Relaxed surfaces of Hf2CN (R-3m)

Miller indices refer to the conventional cell with roughly a = 3.2 Å, c = 15.8 Å. A slab's termination, or an adsorbate's site, needn't be the most stable one. Unless it was free, the lattice is the bulk crystal's, which may come from another functional.

A (10-14) slab with CO added as an adsorbate (C9Hf16N8O), relaxed in RPBE with the first 16 atoms held:
34
Lattice="6.5467 0 0 0 6.5493 0 0 0 21.9733" pbc="T T F"
C 1.637 4.898 6.247
C 4.91 4.898 6.247
N 1.637 1.646 6.266
N 4.91 1.646 6.266
Hf 0 3.289 6.389
Hf 3.273 3.289 6.389
Hf 0 6.533 6.365
Hf 3.273 6.533 6.365
N 0 3.273 8.511
N 3.273 3.273 8.511
C 0 6.546 8.542
C 3.273 6.546 8.542
Hf 1.637 1.605 8.623
Hf 4.91 1.605 8.623
Hf 1.637 4.945 8.617
Hf 4.91 4.945 8.617
Hf 0.011 0.018 10.854
Hf 3.262 0.018 10.854
C 1.637 1.641 10.936
C 4.91 1.643 10.923
Hf 0.016 3.258 10.864
Hf 3.257 3.258 10.864
N 1.637 4.91 10.929
N 4.91 4.911 10.967
Hf 1.637 1.636 13.107
Hf 4.91 1.646 13.095
Hf 4.91 4.903 13.088
C 3.283 3.273 13.23
C 6.537 3.273 13.23
Hf 1.637 4.882 13.17
N 3.286 6.547 13.197
N 6.534 6.547 13.196
C 1.621 4.551 15.492
O 1.606 4.252 16.606

A (10-14) slab with CO added as an adsorbate (C9Hf16N8O), relaxed in RPBE with the first 16 atoms held:
34
Lattice="6.5467 0 0 0 6.5493 0 0 0 21.9733" pbc="T T F"
C 1.637 4.898 6.247
C 4.91 4.898 6.247
N 1.637 1.646 6.266
N 4.91 1.646 6.266
Hf 0 3.289 6.389
Hf 3.273 3.289 6.389
Hf 0 6.533 6.365
Hf 3.273 6.533 6.365
N 0 3.273 8.511
N 3.273 3.273 8.511
C 0 6.546 8.542
C 3.273 6.546 8.542
Hf 1.637 1.605 8.623
Hf 4.91 1.605 8.623
Hf 1.637 4.945 8.617
Hf 4.91 4.945 8.617
Hf 3.262 0.015 10.822
Hf 0.025 0.02 10.854
C 1.633 1.638 10.937
C 4.91 1.639 10.931
Hf 0.016 3.229 10.895
Hf 3.251 3.24 10.877
N 1.636 4.914 10.979
N 4.911 4.905 10.953
Hf 4.878 1.615 13.092
Hf 4.878 4.937 13.059
Hf 1.658 1.591 13.188
C 3.319 3.292 13.19
C 6.504 3.305 13.198
Hf 1.687 4.941 13.226
N 3.264 6.542 13.239
N 6.528 6.541 13.165
C 0.699 3.141 14.47
O 0.957 4.203 15.202
